Relaxed surfaces of Ti3N4 (C2/m)

Miller indices refer to the conventional cell with roughly a = 9.8 Å, b = 3.0 Å, c = 5.1 Å, beta = 100.0°. A slab's termination, or an adsorbate's site, needn't be the most stable one. Unless it was free, the lattice is the bulk crystal's, which may come from another functional.

A (101) slab (20 N and 15 Ti atoms), relaxed in RPBE:
35
Lattice="3.0017 0 0 0 12.3524 0 0 0 23.3297" pbc="T T F"
N 1.501 1.288 7.525
N 1.501 5.286 7.504
N 1.501 8.062 7.508
N 1.501 10.861 7.508
Ti 0 0.052 7.562
Ti 0 6.518 7.715
Ti 0 9.408 7.759
Ti 1.501 4.704 9.302
Ti 1.501 1.723 9.404
N 0 0.141 9.528
N 0 3.119 9.533
N 0 6.016 9.592
N 0 9.665 9.668
Ti 1.501 11.019 9.912
N 1.501 1.837 11.576
N 1.501 4.709 11.622
Ti 0 9.15 11.621
Ti 0 3.203 11.709
Ti 0 6.176 11.665
N 1.501 7.643 11.708
N 1.501 10.515 11.753
Ti 1.501 1.333 13.417
N 0 2.687 13.662
N 0 6.337 13.738
N 0 9.233 13.797
N 0 12.211 13.802
Ti 1.501 10.63 13.925
Ti 1.501 7.648 14.028
Ti 0 2.944 15.57
Ti 0 5.834 15.615
N 1.501 1.491 15.822
N 1.501 4.291 15.821
N 1.501 7.067 15.826
N 1.501 11.065 15.805
Ti 0 12.301 15.768
